Relaxed structures from a DFT study of an O vacancy holding one H in amorphous In-Zn oxide (In:Zn = 2:1)

They can include metastable forms and reference structures, such as a clean host or a free molecule. Learned potentials proposed many of the starting structures, and made any amorphous part.

A periodic cell (HIn48O95Zn24, charge -1), relaxed in r2SCAN:
168
Lattice="13.0532 0 0 0 13.0532 0 0 0 13.0532" pbc="T T T"
Zn 1.162 4.852 -0.001
O 9.833 8.812 0.129
O 4.62 11.497 0.213
Zn 4.379 4.611 0.419
O 0.145 7.935 0.437
Zn 10.337 10.707 0.398
In 0.918 12.255 0.435
O 5.271 1.027 0.516
O 5.214 6.326 0.596
Zn 6.423 10.633 0.551
O 7.008 3.53 0.692
O 9.243 12.534 0.758
In 11.062 0.61 0.861
O 12.007 11.726 0.887
O 12.694 4.952 1.146
In 7.304 5.571 1.068
Zn 3.456 7.277 1.072
O 2.537 0.459 1.214
O 12.983 1.427 1.247
O 9.385 4.805 1.224
O 2.658 5.487 1.183
O 7.856 7.546 1.608
O 3.448 9.117 1.565
O 4.051 3.162 1.792
Zn 5.9 2.396 1.855
In 4.475 12.701 1.881
O 6.525 11.622 2.147
O 10.476 2.119 2.22
Zn 8.722 3.083 2.174
In 12.388 3.215 2.245
In 0.033 6.857 2.192
Zn 9.636 8.32 2.229
Zn 8.006 12.902 2.152
O 10.405 10.16 2.417
O 1.148 11.456 2.516
O 11.079 7.11 2.699
O 7.454 1.654 2.79
In 1.129 0.706 2.928
Zn 10.213 5.437 2.89
In 12.427 10.325 2.883
In 2.721 4.267 3.04
O 6.375 5.551 3.049
In 2.603 10.034 3.196
In 6.661 7.647 3.329
O 0.816 8.682 3.275
O 1.119 2.912 3.46
O 1.278 5.805 3.596
O 4.072 11.586 3.582
O 9.251 12.79 3.741
O 8.864 4.266 3.833
O 11.556 4.287 3.829
Zn 5.856 10.694 3.822
O 12.357 0.313 3.893
O 8.459 8.791 3.922
Zn 10.627 1.093 3.989
O 5.254 8.889 4.236
In 9.375 10.756 4.229
O 2.574 0.817 4.357
O 5.559 1.037 4.741
In 2.034 7.456 4.836
O 7.287 11.469 4.793
In 7.609 0.668 4.867
In 7.196 4.894 4.888
O 11.602 10.507 4.855
O 3.502 3.949 5.047
In 12.939 5.14 5.126
H 2.429 10.007 5.113
Zn 10.075 3.674 5.284
O 6.874 6.897 5.395
Zn 12.472 12.222 5.395
In 3.994 12.843 5.429
O 9.634 1.769 5.597
In 1.801 2.294 5.599
Zn 4.849 2.611 5.611
In 8.499 8.159 5.926
O 0.349 6.961 5.962
In 5.109 8.026 6.23
O 6.402 3.523 6.26
O 9.208 10.223 6.327
O 1.146 12.032 6.295
O 1.187 4.124 6.502
O 11.483 4.438 6.466
O 10.369 7.636 6.515
O 8.776 4.886 6.565
O 5.023 11.478 6.57
O 0.082 1.685 6.678
O 3.513 1.54 6.768
In 11.265 9.622 6.774
In 7.214 11.004 6.815
In 3.012 5.099 6.907
O 7.848 0.06 6.962
In 2.002 10.303 7.067
O 11.441 12.371 7.106
O 6.887 8.854 7.202
In 9.89 0.596 7.442
O 4.682 6.31 7.494
O 0.226 9.287 7.524
In 10.375 5.838 7.619
O 3.767 9.162 7.558
In 7.753 3.661 7.834
In 0.305 0.026 7.938
In 12.55 3.273 7.853
Zn 0.46 7.293 7.867
O 2.047 6.266 8.456
In 4.608 11.354 8.6
O 2.591 11.714 8.597
O 8.76 2.064 8.671
O 3.618 3.781 8.694
O 10.867 9.677 8.83
In 3.522 1.655 8.877
O 11.906 6.736 8.869
Zn 7.43 7.95 8.879
O 6.784 11.251 8.896
In 7.275 0.39 9.014
O 10.846 4.183 9.023
Zn 5.18 5.073 9.014
O 5.18 0.422 9.149
O 8.898 6.649 9.068
In 3.509 7.747 9.125
O 1.543 1.159 9.344
O 11.768 1.429 9.354
O 0.572 3.871 9.54
Zn 12.93 9.73 9.481
O 9.265 12.643 9.455
O 6.815 4.301 9.594
O 0.006 11.688 9.564
Zn 9.505 10.726 9.695
O 5.682 8.151 9.84
O 1.812 8.816 9.837
In 10.448 7.964 10.003
In 2.385 4.806 10.178
O 8.476 9.102 10.225
In 10.199 2.626 10.318
In 12.19 5.293 10.417
O 4.117 6.021 10.383
In 1.914 12.295 10.507
Zn 8.386 5.512 10.554
In 6.551 9.988 10.637
O 4.567 10.875 10.682
In 11.578 12.684 10.654
In 0.366 2.257 10.95
O 12.227 8.681 11.015
O 7.102 1.119 11.097
O 3.415 0.662 11.245
O 8.84 3.812 11.406
O 0.986 5.921 11.378
O 10.269 11.295 11.501
O 10.676 6.34 11.572
In 1.148 8.033 11.636
In 5.294 12.855 11.642
O 0.302 0.305 11.73
In 6.791 3.153 11.655
O 11.753 3.563 11.661
In 5.379 7.13 11.725
In 8.721 12.832 11.788
O 10.407 1.078 11.854
O 4.732 3.463 11.924
O 7.058 11.608 11.929
O 1.908 3.305 12.013
O 7.418 6.397 11.985
O 1.754 10.92 12.124
O 3.301 7.957 12.16
In 3.554 9.958 12.539
O 6.312 9.017 12.551
Zn 10.376 4.621 12.687
Zn 11.433 7.883 12.716
Zn 8.121 8.135 12.712
In 3.388 2.012 12.925

A periodic cell (HIn48O95Zn24, charge -1), relaxed in HSE06:
168
Lattice="13.0532 0 0 0 13.0532 0 0 0 13.0532" pbc="T T T"
O 9.842 8.817 0.185
O 4.623 11.478 0.231
O 11.963 11.906 0.287
Zn 4.373 4.627 0.426
O 0.165 7.881 0.444
Zn 10.304 10.734 0.412
O 5.263 1.02 0.548
Zn 6.428 10.63 0.533
In 0.958 12.295 0.47
O 5.222 6.338 0.58
O 7.039 3.538 0.692
O 9.236 12.588 0.711
In 11.012 0.702 0.824
In 7.309 5.576 1.059
Zn 3.47 7.296 1.067
O 9.398 4.829 1.211
O 12.759 4.885 1.175
O 2.655 5.501 1.202
O 2.538 0.448 1.296
O 12.952 1.371 1.325
O 7.881 7.533 1.62
O 3.411 9.143 1.564
Zn 5.91 2.41 1.838
O 4.038 3.166 1.781
In 4.487 12.687 1.881
O 6.537 11.614 2.135
Zn 8 12.913 2.12
O 10.48 2.148 2.229
Zn 8.723 3.118 2.192
In 0.082 6.771 2.173
Zn 9.683 8.347 2.224
In 12.423 3.189 2.295
O 10.546 10.232 2.413
O 0.991 11.368 2.475
O 11.144 7.135 2.689
O 7.468 1.664 2.789
Zn 10.262 5.448 2.865
In 1.086 0.663 2.987
In 2.72 4.249 3.045
O 6.405 5.553 3.042
In 12.466 10.065 3.101
In 2.59 10.063 3.181
In 6.701 7.636 3.323
O 0.881 8.583 3.306
O 1.152 2.861 3.478
O 1.293 5.769 3.62
O 4.07 11.588 3.566
O 9.232 12.767 3.722
O 8.898 4.307 3.833
O 11.59 4.299 3.839
Zn 5.863 10.688 3.799
O 12.326 0.297 3.949
O 8.527 8.825 3.897
Zn 10.599 1.079 3.984
O 5.306 8.871 4.216
In 9.392 10.772 4.25
O 2.456 0.679 4.467
O 5.543 1.045 4.673
In 7.59 0.667 4.835
O 7.277 11.469 4.796
In 7.23 4.907 4.879
In 2.065 7.418 4.855
O 11.588 10.47 4.948
O 3.522 3.969 5.019
H 2.357 10.09 5.067
In 12.954 5.13 5.16
Zn 10.077 3.682 5.295
O 6.918 6.906 5.366
In 4.034 12.854 5.413
Zn 12.432 12.248 5.479
O 9.581 1.774 5.567
In 1.784 2.258 5.63
Zn 4.867 2.636 5.564
In 8.492 8.191 5.908
O 0.356 6.958 5.954
O 6.437 3.521 6.216
In 5.093 8.013 6.199
O 9.189 10.226 6.338
O 1.216 4.112 6.488
O 11.488 4.442 6.486
O 10.336 7.624 6.517
O 1.004 12.003 6.492
O 8.783 4.881 6.573
O 4.986 11.479 6.575
O 3.55 1.576 6.721
O 0.083 1.684 6.694
In 11.251 9.552 6.814
In 7.175 11.006 6.803
O 7.767 0.084 6.932
In 3.031 5.088 6.888
In 1.969 10.313 7.122
O 11.338 12.437 7.142
O 6.864 8.85 7.166
In 9.782 0.61 7.426
O 4.701 6.292 7.45
O 3.706 9.11 7.494
In 10.362 5.837 7.636
O 0.217 9.257 7.557
In 7.744 3.666 7.818
In 12.521 3.256 7.869
Zn 0.461 7.269 7.866
In 0.124 0.082 8.066
O 2.076 6.274 8.428
In 4.607 11.4 8.617
O 8.744 2.077 8.652
O 3.618 3.802 8.682
O 2.605 11.628 8.67
In 3.523 1.697 8.806
O 10.87 9.674 8.839
O 11.893 6.748 8.875
Zn 7.419 7.97 8.861
O 6.731 11.243 8.868
In 7.212 0.406 8.994
O 10.81 4.219 9.042
Zn 5.174 5.096 9.011
O 5.146 0.458 9.083
O 8.894 6.663 9.07
In 3.509 7.762 9.109
O 1.598 1.158 9.317
O 11.881 1.577 9.3
O 9.115 12.654 9.431
O 0.575 3.925 9.509
Zn 12.951 9.733 9.499
O 6.814 4.308 9.566
Zn 9.497 10.766 9.61
O 13.041 11.703 9.694
O 5.665 8.164 9.836
O 1.819 8.786 9.869
In 10.438 7.977 10.008
In 2.373 4.843 10.141
O 8.461 9.119 10.17
In 10.241 2.589 10.283
In 12.168 5.296 10.412
O 4.108 6.041 10.377
Zn 8.368 5.49 10.528
In 1.974 12.35 10.518
In 6.56 9.998 10.632
O 4.593 10.89 10.703
In 0.376 2.283 10.87
O 12.225 8.693 11.036
O 7.072 1.121 11.092
In 11.781 12.401 11.17
O 3.476 0.657 11.288
O 8.843 3.767 11.369
O 0.975 5.912 11.368
O 10.125 11.21 11.461
O 11.747 3.565 11.645
O 10.676 6.361 11.57
In 1.147 8 11.643
In 6.801 3.143 11.662
In 5.385 7.147 11.717
In 5.314 12.845 11.695
In 8.728 12.83 11.696
O 0.499 0.413 11.753
O 10.475 1.017 11.778
O 7.061 11.618 11.926
O 1.933 3.301 11.979
O 4.767 3.461 11.957
O 7.42 6.386 11.98
O 1.772 10.979 12.139
O 3.309 7.978 12.172
O 6.351 9.009 12.534
In 3.534 9.977 12.523
Zn 10.326 4.609 12.637
Zn 11.442 7.886 12.727
Zn 8.137 8.118 12.725
In 3.395 2.015 12.922
Zn 1.192 4.822 13.03

A periodic cell (In48O96Zn24), relaxed in r2SCAN:
168
Lattice="13.0532 0 0 0 13.0532 0 0 0 13.0532" pbc="T T T"
O 9.86 8.908 0.241
Zn 4.532 4.559 0.319
O 0.154 7.817 0.327
O 6.667 3.725 0.43
Zn 10.257 10.824 0.434
O 4.619 11.485 0.377
In 0.962 12.223 0.357
O 5.197 6.357 0.542
O 5.285 1.027 0.598
Zn 6.436 10.649 0.658
In 11.092 0.716 0.812
O 11.991 11.796 0.849
O 9.241 12.697 0.84
O 12.565 4.946 1.022
In 7.4 5.546 1.026
Zn 3.432 7.2 0.951
O 2.631 5.461 1.054
O 2.541 0.489 1.162
O 12.989 1.516 1.213
O 9.433 4.674 1.219
O 3.32 9.004 1.449
O 4.015 3.196 1.731
O 7.933 7.489 1.652
Zn 5.904 2.515 1.78
In 4.454 12.778 2.038
Zn 7.925 0.012 2.169
In 0.04 6.91 2.153
Zn 8.881 3.062 2.34
In 12.409 3.266 2.282
Zn 9.683 8.427 2.298
O 6.589 11.617 2.259
O 10.577 2.065 2.369
O 1.214 11.51 2.389
O 10.264 10.378 2.527
O 11.074 7.149 2.698
In 1.114 0.721 2.818
O 7.424 1.837 2.77
In 12.295 10.787 2.812
Zn 10.22 5.489 2.899
In 2.703 4.346 2.955
O 6.447 5.473 3.031
O 0.462 8.888 3.019
In 2.496 9.92 3.099
In 6.686 7.567 3.337
O 1.125 2.924 3.428
O 1.276 5.867 3.491
O 3.949 11.466 3.583
O 12.319 12.985 3.745
O 11.636 4.402 3.818
O 8.994 4.301 3.891
O 8.403 8.836 3.9
Zn 5.688 10.612 3.876
O 9.036 12.966 3.886
Zn 10.683 0.959 4.087
In 8.962 10.887 4.107
O 2.489 0.795 4.283
O 5.261 8.749 4.291
O 5.31 0.881 4.439
In 7.345 0.79 4.912
In 7.272 4.844 4.879
O 12.082 10.318 4.942
O 7.05 11.484 4.863
O 3.516 3.963 4.957
In 0.03 5.229 5.077
In 0.368 8.663 5.125
O 2.296 9.469 5.119
Zn 10.238 3.715 5.305
Zn 4.825 2.552 5.37
O 7.024 6.869 5.39
Zn 12.848 12.159 5.394
In 3.763 12.728 5.45
In 1.833 2.325 5.517
O 10.065 1.825 5.721
O 6.699 3.029 5.884
In 8.602 8.214 5.893
O 0.506 6.926 6.123
O 9.202 10.389 6.187
In 5.272 7.995 6.315
O 1.509 12.1 6.317
O 1.213 4.114 6.449
O 11.584 4.595 6.446
O 0.138 1.662 6.635
O 8.784 4.881 6.597
O 10.444 7.798 6.598
O 4.892 11.441 6.643
O 3.547 1.558 6.661
O 7.864 0.125 6.917
In 2.991 5.083 6.886
In 11.175 10.03 6.87
In 7.18 11.046 6.862
O 11.585 12.272 7
In 2.246 10.224 7.095
O 4.818 6.085 7.155
O 7.036 8.871 7.232
O 0.25 9.397 7.349
In 10 0.562 7.404
In 10.411 5.908 7.609
O 3.894 8.959 7.633
In 7.783 3.51 7.706
In 12.567 3.29 7.784
In 0.44 0.038 7.915
Zn 0.615 7.39 8.055
O 2.207 6.261 8.479
O 8.862 2.035 8.647
O 3.588 3.795 8.614
O 2.641 11.547 8.719
In 4.682 11.528 8.709
In 3.603 1.726 8.772
Zn 5.19 5.076 8.837
O 11.972 6.8 8.89
Zn 7.532 7.954 8.938
O 10.899 9.817 8.89
O 6.858 11.318 8.944
In 7.365 0.449 9.015
O 5.251 0.528 9.026
O 10.904 4.226 8.977
O 9.005 6.683 9.139
O 1.661 1.145 9.311
O 11.826 1.472 9.319
O 6.591 3.931 9.313
In 3.527 7.788 9.322
O 9.418 12.648 9.339
Zn 12.941 9.818 9.421
O 0.634 3.872 9.468
O 0.018 11.756 9.529
O 1.592 8.684 9.622
Zn 9.471 10.772 9.799
O 5.786 8.188 9.86
In 10.53 8.034 9.955
In 2.495 4.749 10.21
In 10.208 2.709 10.3
O 4.271 5.993 10.319
O 8.533 9.136 10.29
In 12.262 5.293 10.352
In 1.943 12.332 10.52
In 11.541 12.732 10.588
In 6.612 10.023 10.705
Zn 8.838 5.657 10.839
O 4.667 10.933 10.76
In 0.379 2.258 10.866
O 12.206 8.799 11.035
O 7.089 1.1 11.09
O 3.473 0.594 11.286
O 8.721 3.801 11.253
O 1.051 5.935 11.305
In 6.688 3.215 11.396
O 11.794 3.589 11.611
O 10.708 6.332 11.591
In 1.128 8.065 11.566
O 10.213 11.411 11.559
O 0.301 0.31 11.703
O 4.588 3.428 11.732
In 5.495 7.131 11.698
O 10.416 1.143 11.828
O 3.339 8.059 11.829
In 5.331 12.85 11.819
In 8.699 12.948 11.879
O 1.863 3.295 11.978
O 7.535 6.477 12.02
O 7.112 11.621 12.045
O 1.765 10.854 12.06
O 6.331 9.048 12.617
In 3.606 9.977 12.556
Zn 11.421 7.997 12.707
Zn 8.145 8.208 12.814
In 3.363 2.023 12.898
Zn 10.829 4.725 12.946
Zn 1.129 4.865 12.989

A periodic cell (HIn48O95Zn24, charge +1), relaxed in r2SCAN:
168
Lattice="13.0532 0 0 0 13.0532 0 0 0 13.0532" pbc="T T T"
O 9.94 8.806 0.179
Zn 4.384 4.638 0.31
O 0.285 7.901 0.305
Zn 10.281 10.759 0.43
In 0.904 12.334 0.405
O 5.258 6.315 0.581
O 7.217 3.445 0.715
O 4.712 11.456 0.715
In 11.04 0.756 0.798
O 5.269 0.979 0.829
Zn 6.529 10.515 0.765
O 9.239 12.707 0.848
O 11.952 11.844 0.866
O 12.657 5.03 1.016
O 2.643 5.469 1.021
In 7.403 5.532 0.973
Zn 3.439 7.218 0.96
O 12.95 1.519 1.222
O 9.524 4.881 1.222
O 2.482 0.567 1.265
O 7.946 7.494 1.551
O 3.361 8.987 1.572
O 4.077 3.232 1.757
Zn 5.935 2.513 1.89
In 0.225 6.883 2.078
Zn 8.786 3.09 2.215
In 12.386 3.332 2.199
Zn 9.671 8.361 2.201
Zn 7.952 13.026 2.205
In 4.227 12.907 2.33
O 10.526 2.103 2.352
O 7.101 11.184 2.4
O 1.148 11.545 2.411
O 10.261 10.289 2.477
In 12.218 10.883 2.843
In 1.007 0.779 2.904
O 7.401 1.726 2.94
Zn 10.297 5.518 2.89
In 2.741 4.328 2.962
O 6.494 5.417 2.973
O 11.236 7.256 2.97
In 2.326 9.913 3.019
O 0.476 8.9 3.182
In 6.703 7.509 3.267
O 1.104 2.927 3.442
O 1.368 5.833 3.473
O 3.823 11.282 3.721
O 9.029 4.264 3.828
O 11.677 4.434 3.787
Zn 5.675 10.553 3.797
O 12.289 12.946 3.823
O 8.451 8.683 3.883
O 9.054 12.86 3.942
In 8.783 10.782 3.977
Zn 10.621 0.945 4.081
O 5.278 8.703 4.181
O 2.452 0.678 4.313
O 5.185 0.687 4.339
In 12.082 8.195 4.739
In 7.302 4.766 4.818
In 7.28 0.617 4.911
O 3.589 3.811 4.906
O 11.874 10.277 4.948
O 6.939 11.457 4.92
In 0.136 5.145 5.05
Zn 10.274 3.676 5.236
Zn 4.85 2.387 5.343
H 3.586 6.617 5.428
O 6.961 6.774 5.364
Zn 12.856 12.061 5.442
In 1.938 2.35 5.511
In 3.635 12.554 5.584
O 10.223 1.816 5.775
O 6.644 3.012 5.917
O 0.246 7.038 5.864
In 8.503 8.174 5.909
In 5.16 7.84 6.148
O 9.104 10.303 6.179
O 10.472 7.685 6.257
O 1.528 11.78 6.341
O 11.646 4.521 6.408
O 1.339 4.147 6.453
O 8.799 4.8 6.539
O 3.561 1.452 6.667
O 0.31 1.592 6.654
In 3.14 5.286 6.684
O 4.948 11.52 6.818
O 7.887 0.105 6.94
In 11.078 10.156 6.931
In 7.12 11.005 6.913
O 11.632 12.256 7.048
O 6.91 8.827 7.187
O 3.693 8.913 7.289
In 10.046 0.597 7.462
In 10.407 5.848 7.506
O 4.89 6.276 7.634
O 0.054 9.349 7.579
In 12.566 3.204 7.742
In 7.739 3.512 7.701
In 2.021 10.076 7.652
Zn 0.444 7.337 7.772
In 0.548 13.047 7.949
O 2.079 6.328 8.299
O 3.659 3.855 8.579
In 3.581 1.794 8.744
O 8.797 2.052 8.693
O 11.877 6.787 8.781
In 4.693 11.709 8.848
O 2.64 11.771 8.769
O 10.869 4.213 8.933
Zn 7.394 7.97 8.905
O 10.685 9.723 8.902
In 7.378 0.445 9.048
O 8.907 6.697 8.966
In 3.681 7.684 9.019
O 6.857 11.325 9.035
O 5.285 0.687 9.051
O 11.723 1.425 9.143
Zn 5.242 5.003 9.087
O 1.673 1.198 9.396
O 0.58 3.851 9.438
O 9.42 12.615 9.372
O 6.896 4.192 9.51
Zn 12.703 9.843 9.473
O 1.998 8.897 9.619
O 0.031 11.746 9.568
O 5.684 8.243 9.868
Zn 9.359 10.72 9.882
In 2.361 4.892 9.96
In 10.433 7.922 9.981
In 10.241 2.692 10.254
In 12.213 5.315 10.293
Zn 8.356 5.488 10.418
O 4.14 5.999 10.403
O 8.441 9.043 10.405
In 1.974 12.387 10.639
In 11.515 12.75 10.551
In 6.535 10.029 10.771
In 0.446 2.32 10.938
O 12.307 8.703 10.943
O 4.638 11.034 10.901
O 7.12 1.057 11.176
O 1.014 5.987 11.21
O 3.528 0.586 11.449
O 8.906 3.873 11.382
O 10.762 6.394 11.524
In 1.271 8.113 11.46
O 11.812 3.593 11.581
O 10.239 11.369 11.568
O 0.268 0.36 11.696
In 6.909 3.122 11.657
In 5.399 7.161 11.725
O 10.407 1.134 11.788
O 7.447 6.387 11.906
In 8.712 12.884 11.895
O 1.968 3.333 11.981
O 4.87 3.389 11.965
O 3.35 8.079 12.093
In 5.355 12.819 12.095
O 1.814 10.951 12.193
O 7.116 11.571 12.156
Zn 8.2 8.13 12.642
O 6.312 8.992 12.628
Zn 10.488 4.71 12.66
Zn 11.554 7.949 12.655
In 3.634 10.041 12.726
Zn 1.143 4.906 12.9
In 3.422 2.051 12.977

A periodic cell (HIn48O95Zn24, charge +1), relaxed in HSE06:
168
Lattice="13.0532 0 0 0 13.0532 0 0 0 13.0532" pbc="T T T"
O 9.957 8.813 0.174
Zn 4.381 4.638 0.322
O 0.301 7.843 0.291
Zn 10.295 10.764 0.415
In 0.885 12.374 0.416
O 5.267 6.315 0.554
O 7.215 3.456 0.722
Zn 6.526 10.52 0.745
O 4.713 11.44 0.69
In 11.03 0.752 0.792
O 5.272 0.952 0.838
O 9.235 12.708 0.82
O 11.946 11.85 0.87
O 12.69 4.998 1.048
O 2.658 5.486 1.049
In 7.402 5.538 0.983
Zn 3.468 7.234 0.957
O 9.518 4.876 1.218
O 2.489 0.556 1.303
O 12.943 1.472 1.254
O 7.961 7.49 1.562
O 3.35 9.011 1.561
O 4.074 3.229 1.76
Zn 5.939 2.498 1.883
In 0.229 6.864 2.079
Zn 8.784 3.082 2.237
In 12.402 3.305 2.209
Zn 9.692 8.364 2.196
Zn 7.962 13.006 2.192
O 10.53 2.088 2.343
In 4.235 12.86 2.295
O 7.087 11.172 2.399
O 1.125 11.547 2.408
O 10.265 10.293 2.491
In 1.013 0.762 2.932
O 7.396 1.699 2.948
Zn 10.318 5.484 2.883
In 12.205 10.901 2.853
In 2.726 4.313 2.958
O 6.525 5.44 2.986
O 11.248 7.239 2.969
In 2.3 9.923 2.986
O 0.473 8.901 3.17
In 6.74 7.51 3.286
O 1.113 2.903 3.434
O 1.352 5.812 3.474
O 3.806 11.286 3.704
O 9.031 4.255 3.842
O 11.684 4.396 3.796
Zn 5.657 10.535 3.793
O 12.292 12.927 3.843
O 8.469 8.682 3.892
O 9.041 12.834 3.938
In 8.774 10.768 3.976
Zn 10.614 0.92 4.087
O 5.302 8.68 4.185
O 2.386 0.658 4.393
O 5.175 0.686 4.351
In 12.077 8.196 4.719
In 7.323 4.79 4.832
In 7.256 0.553 4.888
O 3.574 3.812 4.889
O 6.93 11.425 4.924
In 0.122 5.141 5.05
O 11.888 10.261 4.958
Zn 10.275 3.659 5.254
Zn 4.858 2.407 5.358
H 3.564 6.648 5.379
O 6.99 6.787 5.38
In 1.939 2.362 5.532
Zn 12.866 12.047 5.465
In 3.644 12.574 5.587
O 10.246 1.795 5.785
O 0.217 7.034 5.841
In 8.518 8.192 5.914
O 6.603 3.115 5.952
In 5.181 7.854 6.15
O 9.109 10.309 6.182
O 10.469 7.681 6.256
O 1.351 4.17 6.434
O 11.655 4.516 6.421
O 1.524 11.783 6.394
O 8.821 4.794 6.553
In 3.129 5.333 6.616
O 3.569 1.47 6.672
O 0.334 1.616 6.708
O 4.935 11.545 6.826
O 7.867 0.111 6.921
In 11.084 10.165 6.929
In 7.113 11.011 6.916
O 11.624 12.254 7.058
O 6.922 8.839 7.18
O 3.695 8.919 7.277
In 10.04 0.601 7.472
In 10.415 5.846 7.502
O 4.869 6.284 7.598
O 0.074 9.36 7.595
In 7.73 3.534 7.704
Zn 0.426 7.353 7.746
In 2.034 10.08 7.675
In 12.553 3.203 7.76
In 0.546 13.047 7.961
O 2.083 6.352 8.248
O 3.643 3.854 8.589
In 3.573 1.807 8.733
O 8.765 2.06 8.682
O 11.883 6.764 8.78
O 2.648 11.745 8.816
O 10.876 4.204 8.934
Zn 7.416 7.998 8.905
O 10.701 9.712 8.892
In 4.689 11.732 8.855
In 7.362 0.451 9.034
O 8.924 6.705 8.966
In 3.698 7.696 8.996
O 6.832 11.336 9.021
O 5.271 0.702 9.06
O 11.662 1.41 9.113
Zn 5.215 5.01 9.065
O 1.684 1.196 9.41
O 0.582 3.836 9.449
O 9.38 12.624 9.365
O 6.883 4.225 9.49
Zn 12.705 9.862 9.483
O 2.023 8.872 9.633
O 0.024 11.77 9.58
In 2.339 4.947 9.867
O 5.692 8.244 9.865
Zn 9.386 10.727 9.87
In 10.452 7.913 9.959
In 10.229 2.687 10.238
In 12.203 5.299 10.297
Zn 8.323 5.492 10.404
O 4.123 6.026 10.379
O 8.444 9.067 10.374
In 11.522 12.782 10.553
In 1.973 12.416 10.653
In 6.54 10.034 10.764
O 12.329 8.681 10.928
O 4.655 11.033 10.901
In 0.471 2.344 10.977
O 7.123 1.062 11.172
O 1.021 5.953 11.192
O 8.887 3.86 11.358
In 1.281 8.065 11.445
O 3.532 0.574 11.49
O 10.765 6.392 11.507
O 10.255 11.396 11.547
O 11.799 3.584 11.565
O 0.257 0.387 11.696
In 6.905 3.112 11.674
In 5.404 7.17 11.712
O 10.4 1.141 11.786
O 7.448 6.386 11.911
In 8.714 12.887 11.871
O 4.883 3.373 11.991
O 1.951 3.281 12.082
O 3.353 8.093 12.098
O 7.12 11.583 12.137
In 5.358 12.812 12.09
O 1.816 11.012 12.215
Zn 10.43 4.699 12.624
Zn 11.567 7.941 12.638
O 6.345 8.989 12.608
Zn 8.207 8.122 12.655
In 3.605 10.056 12.706
Zn 1.17 4.905 12.915
In 3.432 2.038 13.006
